Relaxed structures from a DFT study of P on In's site in InP (F-43m)

They can include metastable forms and reference structures, such as a clean host or a free molecule. Learned potentials proposed many of the starting structures, and made any amorphous part.

A periodic cell (In127P129, charge +2), relaxed in DD-r2SCAN (10.3% exact exchange):
256
Lattice="-11.784 11.784 11.784 11.784 -11.784 11.784 11.784 11.784 -11.784" pbc="T T T"
In 11.718 8.862 -8.862
In 8.861 11.718 -8.862
P 7.359 7.36 -7.36
P 13.247 7.415 -7.416
P 7.415 13.248 -7.416
P 10.312 10.313 -7.342
In 5.883 5.883 -5.883
In 11.78 5.916 -5.916
In 8.823 8.823 -5.873
In 5.916 11.78 -5.916
P 7.353 4.411 -4.411
P 13.255 4.439 -4.439
P 4.41 7.353 -4.411
P 10.311 7.363 -4.416
P 7.362 10.311 -4.416
P 4.438 13.256 -4.439
In 11.785 2.958 -2.959
In 17.656 2.961 -2.961
In 14.726 5.899 -2.952
In 2.958 11.785 -2.958
In 5.898 14.727 -2.952
In 2.96 17.657 -2.961
In 5.886 2.935 -2.935
In 2.935 5.887 -2.935
In 8.832 5.885 -2.943
In 5.885 8.832 -2.943
In 11.78 8.835 -2.935
In 8.835 11.781 -2.935
P 7.376 1.475 -1.475
P 13.25 1.479 -1.479
P 19.125 1.471 -1.471
P 4.368 4.368 -1.464
P 10.313 4.421 -1.475
P 16.199 4.421 -1.473
P 7.345 7.345 -1.472
P 1.474 7.376 -1.475
P 13.259 7.363 -1.471
P 4.42 10.314 -1.475
P 10.305 10.305 -1.467
P 1.478 13.251 -1.479
P 7.363 13.259 -1.471
P 4.421 16.199 -1.473
P 1.471 19.126 -1.471
P 1.299 1.3 -1.3
P 0 0 0
In 5.926 0 0
In 11.784 0 0
In 17.641 0 0
In 8.848 2.949 0.003
In 14.719 2.949 -0.003
In 0 5.926 0
In 5.867 5.868 0.004
In 11.784 5.892 0
In 2.948 8.849 0.003
In 8.825 8.826 -0.001
In 0 11.784 0
In 5.892 11.784 0
In 2.948 14.719 -0.003
In 0 17.642 0
In 2.922 2.922 0.066
P 1.299 -1.3 1.3
P -1.3 1.3 1.299
P 7.376 -1.475 1.475
P 13.25 -1.479 1.479
P 19.125 -1.471 1.471
P 4.442 1.471 1.471
P 10.317 1.479 1.479
P 16.191 1.475 1.475
P 1.471 4.442 1.471
P 7.368 4.421 1.473
P 13.254 4.421 1.475
P -1.475 7.376 1.475
P 4.421 7.368 1.473
P 10.308 7.363 1.47
P 1.478 10.317 1.479
P 7.363 10.309 1.47
P -1.479 13.251 1.479
P 4.42 13.254 1.475
P 1.474 16.192 1.475
P -1.472 19.126 1.471
In 5.886 -2.935 2.935
In 8.848 0.003 2.949
In 14.719 -0.003 2.949
In 2.922 0.066 2.922
In 0.065 2.922 2.922
In 17.681 2.935 2.935
In -2.936 5.887 2.935
In 14.735 5.885 2.943
In 0.003 8.849 2.949
In 11.787 8.835 2.935
In 8.835 11.787 2.935
In -0.004 14.719 2.949
In 5.885 14.736 2.943
In 2.935 17.681 2.935
In 11.785 -2.958 2.958
In 17.657 -2.961 2.961
In 5.91 2.961 2.961
In 11.782 2.958 2.958
In 2.96 5.911 2.961
In 8.841 5.899 2.952
In 5.898 8.841 2.952
In -2.959 11.785 2.958
In 2.958 11.783 2.958
In -2.961 17.657 2.961
P 7.353 -4.411 4.41
P 13.255 -4.439 4.439
P 4.368 -1.464 4.368
P 10.313 -1.475 4.421
P 16.199 -1.473 4.421
P 1.471 1.471 4.442
P 7.368 1.473 4.421
P 13.254 1.475 4.421
P -1.464 4.368 4.368
P 4.424 4.424 4.424
P 10.312 4.439 4.439
P 16.215 4.411 4.41
P -4.411 7.353 4.41
P 1.472 7.368 4.421
P 7.373 7.373 4.431
P 13.256 7.363 4.415
P -1.476 10.313 4.421
P 4.438 10.312 4.439
P 10.309 10.309 4.408
P -4.439 13.256 4.439
P 1.475 13.254 4.421
P 7.362 13.257 4.415
P -1.473 16.2 4.421
P 4.41 16.215 4.41
In 5.883 -5.883 5.883
In 11.78 -5.916 5.916
In 14.726 -2.952 5.899
In 2.935 -2.935 5.887
In 8.832 -2.943 5.885
In 0 0 5.926
In 5.867 0.004 5.868
In 11.784 0 5.892
In -2.936 2.935 5.887
In 14.735 2.943 5.885
In 2.96 2.961 5.911
In 8.841 2.952 5.899
In -5.884 5.883 5.883
In 0.003 5.868 5.868
In 5.9 5.901 5.901
In 11.788 5.916 5.916
In -2.943 8.832 5.885
In 2.951 8.841 5.899
In 8.848 8.849 5.897
In -5.917 11.78 5.916
In -0.001 11.784 5.892
In 5.916 11.788 5.916
In -2.952 14.727 5.899
In 2.942 14.736 5.885
P 7.345 -1.472 7.345
P -1.472 7.345 7.345
P 7.359 -7.36 7.359
P 13.247 -7.416 7.415
P 4.41 -4.411 7.353
P 10.311 -4.416 7.363
P 1.474 -1.475 7.376
P 13.259 -1.471 7.363
P -1.475 1.475 7.376
P 4.421 1.473 7.368
P 10.308 1.47 7.363
P -4.411 4.411 7.353
P 1.472 4.421 7.368
P 7.373 4.431 7.373
P 13.256 4.415 7.363
P -7.36 7.36 7.36
P 4.43 7.373 7.373
P 10.32 7.415 7.415
P -4.416 10.311 7.363
P 1.47 10.309 7.363
P 7.415 10.32 7.415
P -7.416 13.248 7.415
P -1.471 13.259 7.363
P 4.415 13.257 7.363
In 8.823 -5.873 8.823
In 5.885 -2.943 8.832
In 11.78 -2.935 8.835
In 2.948 0.003 8.849
In 8.825 -0.001 8.826
In 0.003 2.949 8.849
In 11.787 2.935 8.835
In 5.898 2.952 8.841
In -2.943 5.885 8.832
In 2.951 5.899 8.841
In 8.848 5.897 8.849
In -5.873 8.823 8.823
In -0.002 8.826 8.826
In 5.897 8.849 8.849
In -2.936 11.781 8.835
In 2.935 11.787 8.835
In 11.718 -8.862 8.862
In 11.849 8.862 8.862
In -8.862 11.718 8.862
In 8.861 11.85 8.862
P 10.312 -7.342 10.313
P 7.362 -4.416 10.311
P 4.42 -1.475 10.313
P 10.305 -1.467 10.305
P 1.478 1.479 10.317
P 7.363 1.47 10.309
P -1.476 4.421 10.313
P 4.438 4.439 10.312
P 10.309 4.408 10.309
P -4.416 7.363 10.311
P 1.47 7.363 10.309
P 7.415 7.415 10.32
P -7.342 10.313 10.313
P -1.467 10.305 10.305
P 4.407 10.309 10.309
P 10.484 10.484 10.484
In 8.861 -8.862 11.718
In -8.862 8.862 11.718
In 5.916 -5.916 11.78
In 2.958 -2.958 11.785
In 8.835 -2.935 11.781
In 0 0 11.784
In 5.891 0 11.784
In 8.835 2.935 11.787
In -2.959 2.958 11.785
In 2.958 2.958 11.783
In -5.917 5.916 11.78
In -0.001 5.892 11.784
In 5.916 5.916 11.788
In -2.936 8.835 11.781
In 2.935 8.835 11.787
In 8.861 8.862 11.85
P 7.415 -7.416 13.248
P -7.416 7.415 13.248
P 4.438 -4.439 13.256
P 1.478 -1.479 13.251
P 7.363 -1.471 13.259
P -1.479 1.479 13.251
P 4.42 1.475 13.254
P -4.439 4.439 13.256
P 1.475 4.421 13.254
P 7.362 4.416 13.257
P -1.471 7.363 13.259
P 4.415 7.363 13.257
In 5.898 -2.952 14.727
In 2.948 -0.003 14.719
In -0.004 2.949 14.719
In 5.885 2.943 14.736
In -2.952 5.899 14.727
In 2.942 5.885 14.736
P 4.421 -1.473 16.199
P 1.474 1.475 16.192
P -1.473 4.421 16.2
P 4.41 4.411 16.215
In 0 0 17.642
In 2.96 -2.961 17.657
In 2.935 2.935 17.681
In -2.961 2.961 17.657
P 1.471 -1.471 19.126
P -1.472 1.471 19.126

A periodic cell (In127P129, charge +1, net moment 1 μB), relaxed in DD-r2SCAN (10.3% exact exchange):
256
Lattice="-11.784 11.784 11.784 11.784 -11.784 11.784 11.784 11.784 -11.784" pbc="T T T"
In 11.81 8.827 -8.827
P 7.362 7.363 -7.363
P 13.267 7.353 -7.353
P 10.329 10.302 -7.368
P 7.423 13.242 -7.423
In 5.887 5.887 -5.887
In 11.78 5.885 -5.885
In 8.836 8.836 -5.892
In 5.923 11.783 -5.922
P 7.349 4.41 -4.41
P 13.256 4.415 -4.415
P 4.412 7.355 -4.412
P 10.305 7.363 -4.418
P 7.366 10.309 -4.422
In 17.646 2.965 -2.965
In 2.958 11.788 -2.959
In 5.896 14.728 -2.955
In 5.879 2.934 -2.934
In 11.78 2.944 -2.944
In 2.938 5.884 -2.936
In 8.828 5.888 -2.944
In 14.723 5.895 -2.944
In 5.888 8.834 -2.948
In 11.779 8.837 -2.944
In 8.837 11.781 -2.944
In 2.947 17.676 -2.947
P 7.367 1.471 -1.47
P 13.252 1.47 -1.47
P 19.111 1.485 -1.485
P 4.36 4.36 -1.458
P 10.307 4.419 -1.474
P 16.194 4.423 -1.468
P 7.34 7.344 -1.47
P 1.475 7.374 -1.474
P 13.253 7.367 -1.471
P 4.42 10.313 -1.478
P 10.304 10.305 -1.47
P 1.478 13.255 -1.48
P 7.364 13.258 -1.476
P 4.421 16.202 -1.478
P 1.481 19.153 -1.454
In 5.901 -0.002 0.002
In 11.779 -0.003 0.003
In 17.649 0.005 -0.005
In 2.89 2.893 0.049
In 8.839 2.947 0.003
In 14.719 2.947 0.002
In 5.861 5.861 0.001
In 11.78 5.892 -0.001
In 2.948 8.846 0.001
In 8.824 8.825 -0.004
In 0.002 11.788 0.003
In 5.891 11.785 -0.003
In 2.946 14.728 -0.004
In 0.001 17.667 0.002
P 1.472 -1.473 1.473
P 7.368 -1.474 1.475
P 13.253 -1.477 1.477
P 19.132 -1.466 1.466
P 4.415 1.454 1.482
P 10.313 1.48 1.479
P 16.194 1.475 1.476
P 1.465 4.436 1.466
P 7.361 4.417 1.475
P 13.252 4.422 1.476
P -1.475 7.374 1.476
P 4.418 7.365 1.472
P 10.305 7.363 1.471
P 1.476 10.315 1.477
P 7.361 10.308 1.469
P -1.48 13.255 1.479
P 4.417 13.256 1.47
P 1.474 16.2 1.475
P -1.455 19.153 1.482
In 5.9 -2.95 2.95
In 8.839 0.005 2.947
In 14.721 -0.001 2.949
In 20.674 -0.049 2.891
In 0.048 2.893 2.891
In 5.891 2.947 2.948
In 17.684 2.936 2.939
In -2.937 5.884 2.939
In 8.836 5.895 2.95
In 14.732 5.888 2.947
In 0.001 8.846 2.949
In 5.896 8.838 2.949
In 11.785 8.835 2.938
In 8.836 11.782 2.936
In -0.005 14.728 2.947
In 5.888 14.729 2.94
In -2.948 17.677 2.948
In 2.949 17.667 2.95
In 11.782 -2.951 2.952
In 17.667 -2.954 2.954
In 2.956 -0.026 2.957
In 11.779 2.959 2.959
In 2.953 5.9 2.954
In -2.96 11.788 2.959
In 2.951 11.785 2.952
P 7.371 -4.421 4.421
P 13.258 -4.426 4.426
P 4.43 -1.483 4.431
P 10.312 -1.47 4.418
P 16.203 -1.472 4.419
P 1.481 1.454 4.416
P 7.365 1.478 4.422
P 13.254 1.478 4.421
P -1.458 4.36 4.361
P 4.42 4.421 4.421
P 10.313 4.443 4.44
P 16.213 4.412 4.413
P -4.413 7.355 4.413
P 1.471 7.365 4.419
P 7.371 7.371 4.429
P 13.255 7.365 4.42
P -1.479 10.313 4.421
P 4.425 10.309 4.426
P 10.309 10.308 4.411
P 1.469 13.256 4.418
P 7.36 13.252 4.41
P -1.479 16.202 4.422
P 4.42 16.197 4.421
In 5.886 -5.886 5.886
In 11.782 -5.899 5.899
In 2.949 -2.95 5.901
In 8.839 -2.939 5.889
In 14.73 -2.948 5.897
In 0.001 -0.002 5.901
In 5.898 0.004 5.899
In 11.782 0.003 5.892
In -2.935 2.934 5.88
In 2.948 2.947 5.892
In 14.733 2.948 5.889
In 8.839 2.955 5.897
In -5.888 5.887 5.888
In 0 5.861 5.862
In 5.896 5.896 5.897
In 11.784 5.923 5.923
In -2.948 8.834 5.889
In 2.948 8.837 5.897
In 8.847 8.845 5.9
In -5.923 11.783 5.923
In -0.004 11.785 5.892
In 5.899 11.785 5.899
In -2.956 14.728 5.897
In 2.939 14.729 5.889
P 16.223 1.47 7.341
P -4.41 4.41 7.35
P -1.471 7.344 7.341
P 7.359 -7.359 7.359
P 13.249 -7.387 7.387
P 4.42 -4.421 7.371
P 10.315 -4.41 7.361
P 1.474 -1.474 7.369
P 7.368 -1.472 7.369
P 13.259 -1.468 7.362
P -1.471 1.471 7.368
P 4.421 1.478 7.366
P 10.31 1.476 7.365
P 1.474 4.417 7.362
P 7.374 4.435 7.374
P 13.258 4.422 7.367
P -7.364 7.363 7.363
P 4.429 7.371 7.372
P 10.326 7.423 7.424
P -4.423 10.309 7.367
P 1.468 10.308 7.362
P 7.386 10.318 7.387
P -7.424 13.242 7.424
P -1.477 13.258 7.365
P 4.41 13.252 7.361
In 11.714 -8.826 8.826
In 8.818 -5.863 8.819
In 5.888 -2.939 8.84
In 11.785 -2.936 8.837
In 2.946 0.004 8.84
In 8.839 0.003 8.84
In 0.002 2.947 8.84
In 11.786 2.944 8.838
In 5.896 2.955 8.84
In -2.945 5.888 8.829
In 2.949 5.895 8.836
In -5.893 8.836 8.837
In -0.005 8.825 8.825
In 5.9 8.845 8.848
In -2.945 11.781 8.838
In 2.935 11.782 8.837
In 8.825 11.853 8.826
In 8.849 5.904 8.85
In 11.832 8.893 8.891
P 10.298 -7.327 10.299
P 7.36 -4.41 10.316
P 4.417 -1.47 10.313
P 10.313 -1.468 10.314
P 1.478 1.48 10.314
P 7.364 1.476 10.31
P -1.474 4.419 10.308
P 4.44 4.443 10.314
P 10.313 4.417 10.314
P -4.419 7.363 10.306
P 1.47 7.363 10.306
P 7.423 7.423 10.326
P -7.369 10.302 10.33
P -1.471 10.305 10.304
P 4.41 10.308 10.31
P 13.035 -10.415 10.415
P 10.414 10.532 10.415
P 11.723 -11.723 11.723
In 8.825 -8.826 11.715
In 5.899 -5.899 11.783
In 11.778 -5.866 11.779
In 2.951 -2.951 11.783
In 8.836 -2.936 11.786
In 0.002 -0.003 11.78
In 5.891 0.003 11.783
In -2.945 2.944 11.781
In 8.837 2.944 11.787
In 2.958 2.959 11.78
In -5.886 5.885 11.78
In -0.002 5.892 11.781
In 5.923 5.923 11.785
In -8.828 8.827 11.811
In -2.945 8.837 11.78
In 2.937 8.835 11.785
In 8.89 8.893 11.833
P 10.414 -10.415 13.036
P 7.386 -7.387 13.25
P 4.425 -4.426 13.259
P 1.476 -1.477 13.253
P 7.361 -1.468 13.26
P -1.471 1.47 13.253
P 4.42 1.478 13.255
P -4.416 4.415 13.257
P 1.475 4.422 13.253
P 7.366 4.422 13.259
P -7.354 7.353 13.268
P -1.472 7.367 13.254
P 4.419 7.365 13.256
In 5.896 -2.948 14.731
In 2.948 -0.001 14.722
In 0.001 2.947 14.72
In 5.888 2.948 14.734
In -2.945 5.895 14.724
In 2.946 5.888 14.733
P 4.418 -1.472 16.204
P 1.475 1.475 16.195
P 7.34 1.47 16.224
P -1.469 4.423 16.194
P 4.412 4.412 16.213
In -2.966 2.965 17.647
In 2.953 -2.953 17.668
In -0.006 0.005 17.65
In 2.938 2.936 17.684
P 1.465 -1.466 19.133
P -1.486 1.485 19.112
In 2.89 -0.049 20.675

A periodic cell (In127P129), relaxed in DD-r2SCAN (10.3% exact exchange):
256
Lattice="-11.784 11.784 11.784 11.784 -11.784 11.784 11.784 11.784 -11.784" pbc="T T T"
P 11.02 11.021 -11.02
P 13.084 10.389 -10.389
P 10.389 13.085 -10.389
In 11.765 8.812 -8.812
In 8.812 11.765 -8.812
P 7.364 7.364 -7.364
P 13.259 7.354 -7.353
P 7.353 13.259 -7.353
P 10.3 10.301 -7.343
In 5.891 5.892 -5.892
In 11.78 5.883 -5.883
In 8.829 8.83 -5.875
In 5.882 11.781 -5.883
In 11.771 11.772 -5.878
P 7.374 4.424 -4.424
P 13.261 4.415 -4.414
P 4.423 7.374 -4.424
P 10.314 7.362 -4.41
P 7.361 10.314 -4.41
P 4.414 13.262 -4.414
In 5.892 2.957 -2.956
In 17.672 2.953 -2.952
In 2.956 5.893 -2.956
In 2.952 17.673 -2.952
In 11.781 2.945 -2.944
In 8.837 5.891 -2.941
In 14.732 5.896 -2.947
In 5.891 8.838 -2.941
In 11.786 8.837 -2.94
In 2.944 11.781 -2.944
In 8.837 11.787 -2.94
In 5.896 14.733 -2.947
P 7.361 1.476 -1.476
P 13.254 1.472 -1.472
P 19.131 1.468 -1.468
P 4.425 4.426 -1.482
P 10.311 4.418 -1.469
P 16.205 4.419 -1.471
P 1.476 7.362 -1.476
P 7.365 7.366 -1.469
P 13.26 7.363 -1.468
P 4.417 10.311 -1.469
P 10.312 10.312 -1.47
P 1.472 13.255 -1.472
P 7.363 13.26 -1.469
P 4.418 16.205 -1.471
P 1.467 19.132 -1.468
P 1.331 1.332 -1.332
In 2.888 2.889 -0.13
In 5.884 0.002 -0.002
In 11.779 0 0
In 17.662 -0.012 0.012
In 8.833 2.945 0.001
In 14.724 2.949 0
In 0.002 5.884 -0.002
In 5.888 5.888 -0.001
In 11.782 5.892 0.003
In 2.945 8.834 0.001
In 8.838 8.838 0.002
In -0.001 11.779 0
In 5.892 11.782 0.003
In 2.948 14.725 0
In -0.013 17.662 0.012
P 4.405 1.507 1.429
P 1.506 4.405 1.429
P 7.363 -1.468 1.468
P 13.254 -1.472 1.472
P 19.126 -1.483 1.483
P 10.311 1.48 1.478
P 16.197 1.477 1.473
P 7.367 4.424 1.477
P 13.256 4.423 1.478
P -1.468 7.364 1.468
P 4.424 7.367 1.478
P 10.312 7.367 1.477
P 1.479 10.312 1.478
P 7.366 10.312 1.477
P -1.472 13.254 1.472
P 4.422 13.256 1.478
P 1.476 16.198 1.473
P -1.484 19.127 1.483
In 5.876 -2.932 2.932
In 11.781 -2.946 2.946
In 8.835 0.003 2.944
In 14.724 0.003 2.947
In 2.904 0.07 2.882
In 0.069 2.904 2.882
In 5.88 2.946 2.931
In 17.682 2.943 2.939
In -2.932 5.876 2.932
In 2.945 5.881 2.931
In 0.002 8.836 2.944
In 11.786 8.84 2.948
In -2.946 11.782 2.946
In 8.839 11.787 2.948
In 0.002 14.724 2.947
In 2.942 17.683 2.939
In 17.658 -2.954 2.955
In 11.779 2.959 2.958
In 8.838 5.897 2.954
In 14.73 5.896 2.952
In 5.897 8.839 2.954
In 2.959 11.779 2.958
In 5.895 14.73 2.952
In -2.955 17.659 2.955
P 7.348 -4.408 4.408
P 13.253 -4.418 4.418
P 4.358 -1.455 4.359
P 10.307 -1.472 4.417
P 16.194 -1.47 4.422
P 1.467 1.468 4.436
P 7.355 1.476 4.411
P 13.252 1.476 4.421
P -1.456 4.359 4.359
P 4.421 4.421 4.418
P 10.313 4.44 4.442
P 16.209 4.418 4.413
P -4.409 7.349 4.408
P 1.475 7.356 4.411
P 7.375 7.376 4.436
P 13.259 7.373 4.429
P -1.472 10.307 4.417
P 4.439 10.314 4.442
P 10.316 10.316 4.42
P -4.419 13.253 4.418
P 1.476 13.253 4.421
P 7.373 13.26 4.429
P -1.47 16.195 4.422
P 4.418 16.21 4.413
In 5.892 -5.889 5.889
In 11.785 -5.896 5.896
In 2.942 -2.939 5.886
In 8.83 -2.945 5.887
In 14.724 -2.946 5.893
In 5.86 -0.002 5.858
In 11.781 -0.002 5.892
In -2.939 2.943 5.886
In 8.832 2.946 5.888
In 14.73 2.949 5.888
In 2.952 2.953 5.896
In -5.89 5.892 5.89
In -0.003 5.861 5.858
In 5.894 5.895 5.892
In 11.781 5.926 5.923
In -2.946 8.83 5.887
In 2.946 8.833 5.889
In 8.852 8.852 5.908
In -5.896 11.785 5.896
In -0.002 11.781 5.892
In 5.926 11.782 5.923
In -2.947 14.725 5.893
In 2.948 14.731 5.888
P 7.342 -1.47 7.344
P -1.471 7.343 7.344
P 7.366 -7.363 7.363
P 13.266 -7.358 7.359
P 4.418 -4.413 7.359
P 10.306 -4.417 7.36
P 1.476 -1.473 7.37
P 13.253 -1.473 7.366
P -1.474 1.476 7.37
P 4.418 1.471 7.363
P 10.305 1.472 7.361
P -4.413 4.418 7.358
P 1.471 4.419 7.363
P 7.371 4.426 7.366
P 13.255 4.421 7.365
P -7.363 7.367 7.363
P 4.425 7.371 7.366
P 10.328 7.425 7.426
P -4.417 10.307 7.36
P 1.472 10.306 7.361
P 7.424 10.329 7.426
P -7.359 13.266 7.359
P -1.473 13.254 7.366
P 4.421 13.255 7.365
In 8.852 -5.903 8.839
In 5.895 -2.951 8.838
In 11.783 -2.95 8.839
In 2.948 0 8.843
In 8.826 -0.005 8.825
In 0 2.949 8.843
In 5.896 2.947 8.835
In 11.784 2.941 8.835
In -2.952 5.896 8.838
In 2.946 5.896 8.835
In 8.845 5.899 8.841
In -0.005 8.827 8.825
In 5.898 8.845 8.841
In -5.904 8.853 8.839
In -2.951 11.783 8.839
In 2.94 11.784 8.835
In 11.913 -8.895 8.895
In 11.853 8.902 8.88
In -8.896 11.914 8.895
In 8.902 11.854 8.88
P 10.355 -7.379 10.278
P 7.373 -4.428 10.308
P 4.422 -1.478 10.312
P 10.305 -1.472 10.304
P 1.472 1.472 10.313
P 7.363 1.469 10.308
P -1.479 4.423 10.312
P 4.414 4.415 10.306
P 10.31 4.414 10.308
P -4.429 7.373 10.308
P 1.468 7.363 10.308
P 7.353 7.354 10.309
P -1.473 10.306 10.304
P 4.413 10.311 10.308
P -7.379 10.355 10.278
P 10.389 10.389 10.483
In 8.902 -8.88 11.714
In -8.881 8.902 11.714
In 5.926 -5.923 11.786
In 2.959 -2.957 11.789
In 8.839 -2.948 11.781
In -0.001 0 11.789
In 5.892 -0.003 11.786
In 2.944 2.945 11.787
In 8.837 2.94 11.781
In -2.958 2.959 11.789
In -5.924 5.926 11.786
In -0.003 5.892 11.786
In 5.882 5.883 11.787
In -2.949 8.84 11.781
In 2.94 8.837 11.781
In 8.812 8.812 11.803
P 7.424 -7.425 13.239
P -7.426 7.425 13.239
P 4.439 -4.441 13.255
P 1.479 -1.478 13.256
P 7.366 -1.477 13.256
P -1.479 1.48 13.256
P 4.417 1.47 13.257
P -4.442 4.44 13.254
P 1.469 4.418 13.257
P 7.361 4.411 13.254
P -1.477 7.367 13.256
P 4.41 7.362 13.254
In 5.897 -2.954 14.729
In 2.945 -0.001 14.735
In -0.001 2.945 14.735
In 5.891 2.941 14.73
In -2.954 5.897 14.729
In 2.94 5.891 14.73
P 4.424 -1.477 16.201
P 1.476 1.476 16.206
P -1.478 4.424 16.201
P 4.423 4.424 16.194
In 2.945 -2.931 17.687
In 0.002 0.002 17.684
In -2.932 2.946 17.687
In 2.956 2.957 17.675
P 1.506 -1.429 19.163
P -1.429 1.507 19.163
